Relaxed structures: P63/mmc K3Sb(0001) on Fm-3m Xe(100)

3 cells of K3Sb(0001) on 5 of Xe(100), with [11-20] along [001]; the film is strained by +1.5% and −2.3% in the plane and +0.4% along its normal. The learned potential PET-MAD placed the film on the substrate, for up to three pairs of terminations. DFT then relaxed up to 6 Å on each side of the interface, with the rest of the substrate held and the rest of the film rigid, and the same atoms of each slab alone.

The interface (45 K, 15 Sb and 30 Xe atoms), relaxed in r2SCAN+rVV10:
90
Lattice="4.3282 4.3282 0 -12.9845 8.6563 0 0 0 57.6" pbc="T T F"
Xe -2.187 2.17 6.878
Xe 2.141 2.17 6.878
Xe -6.515 6.498 6.878
Xe -2.187 6.498 6.878
Xe -6.515 10.826 6.878
Xe -4.339 4.323 10.036
Xe -0.011 4.323 10.036
Xe 4.317 4.323 10.036
Xe -8.668 8.651 10.036
Xe -4.339 8.651 10.036
Xe -2.164 2.164 13.156
Xe 2.164 2.164 13.156
Xe -6.492 6.492 13.156
Xe -2.164 6.492 13.156
Xe -6.492 10.82 13.156
Xe 0 0 16.216
Xe -4.328 4.328 16.216
Xe 0 4.328 16.216
Xe -8.656 8.656 16.216
Xe -4.328 8.656 16.216
Xe 2.15 2.153 19.329
Xe -6.473 6.488 19.281
Xe -2.139 6.45 19.335
Xe -6.498 10.828 19.293
Xe -2.173 2.138 19.364
Xe -4.303 8.701 22.277
Xe -8.621 8.652 22.426
Xe -8.663 12.928 22.403
Xe -0.015 4.236 22.514
Xe -4.354 4.322 22.465
K 0.58 6.28 25.69
K -5.236 7.606 25.711
K -10.952 9.112 25.67
K -0.412 2.897 27.419
Sb 2.926 3.881 27.375
Sb -2.865 5.302 27.395
Sb -8.627 6.751 27.391
K -7.639 10.101 27.44
K -6.216 4.309 27.485
K 0.546 6.233 29.244
K -11.011 9.131 29.236
K -5.246 7.688 29.251
K 2.957 3.815 30.992
K -2.814 5.258 30.992
K -8.585 6.701 30.992
K -0.409 2.852 32.785
K -6.18 4.295 32.785
Sb 0.571 6.199 32.785
Sb -5.2 7.642 32.785
Sb -10.97 9.085 32.785
K -7.623 10.066 32.785
K 2.956 3.816 34.576
K -2.815 5.258 34.576
K -8.586 6.701 34.576
K 0.546 6.227 36.358
K -5.225 7.669 36.358
K -10.996 9.112 36.358
K -0.418 2.862 38.148
Sb 2.931 3.843 38.149
K -6.189 4.305 38.148
Sb -2.84 5.286 38.149
Sb -8.611 6.729 38.149
K -7.631 10.076 38.148
K 0.545 6.227 39.941
K -5.225 7.669 39.941
K -10.996 9.112 39.941
K 2.957 3.815 41.722
K -2.814 5.258 41.722
K -8.585 6.701 41.722
K -0.409 2.852 43.515
K -6.18 4.295 43.515
Sb 0.571 6.199 43.514
Sb -5.2 7.642 43.514
Sb -10.97 9.085 43.514
K -7.623 10.066 43.515
K 2.956 3.816 45.306
K -2.815 5.258 45.306
K -8.586 6.701 45.306
K 0.534 6.231 47.086
K -5.237 7.673 47.086
K -11.008 9.116 47.086
K -0.424 2.874 48.871
Sb 2.92 3.863 48.938
K -6.194 4.317 48.871
Sb -2.851 5.305 48.938
Sb -8.622 6.748 48.938
K -7.637 10.088 48.871
K 0.552 6.225 50.671
K -5.219 7.667 50.671
K -10.99 9.11 50.671

The strained slab of P63/mmc K3Sb(0001) alone (45 K and 15 Sb atoms), relaxed in r2SCAN+rVV10:
60
Lattice="4.3282 4.3282 0 -12.9845 8.6563 0 0 0 38.4" pbc="T T F"
K 0.54 6.2 6.67
K -5.22 7.643 6.671
K -11.005 9.096 6.674
Sb 2.893 3.861 8.413
Sb -2.869 5.314 8.419
Sb -8.642 6.75 8.421
K -0.451 2.878 8.499
K -6.209 4.325 8.481
K -7.657 10.09 8.478
K 0.528 6.232 10.269
K -5.239 7.686 10.268
K -11.005 9.119 10.267
K 2.948 3.807 12.051
K -2.823 5.249 12.051
K -8.594 6.692 12.051
K -0.418 2.844 13.844
K -6.189 4.286 13.844
Sb 0.562 6.191 13.844
Sb -5.209 7.633 13.844
Sb -10.98 9.076 13.844
K -7.632 10.057 13.844
K 2.947 3.807 15.635
K -2.824 5.249 15.635
K -8.595 6.692 15.635
K 0.537 6.218 17.416
K -5.234 7.661 17.416
K -11.005 9.103 17.416
K -0.427 2.853 19.207
Sb 2.922 3.834 19.208
K -6.198 4.296 19.207
Sb -2.849 5.277 19.208
Sb -8.62 6.72 19.208
K -7.64 10.067 19.207
K 0.536 6.218 21
K -5.234 7.661 21
K -11.005 9.103 21
K 2.948 3.807 22.781
K -2.823 5.249 22.781
K -8.594 6.692 22.781
K -0.418 2.844 24.574
K -6.189 4.286 24.574
Sb 0.562 6.191 24.573
Sb -5.209 7.633 24.573
Sb -10.98 9.076 24.573
K -7.632 10.057 24.574
K 2.947 3.807 26.365
K -2.824 5.249 26.365
K -8.595 6.692 26.365
K 0.525 6.222 28.145
K -5.246 7.665 28.145
K -11.017 9.107 28.145
K -0.433 2.865 29.93
K -6.204 4.308 29.93
K -7.646 10.079 29.93
Sb 2.911 3.854 29.996
Sb -2.86 5.297 29.996
Sb -8.631 6.739 29.996
K 0.542 6.216 31.73
K -5.228 7.658 31.73
K -10.999 9.101 31.73
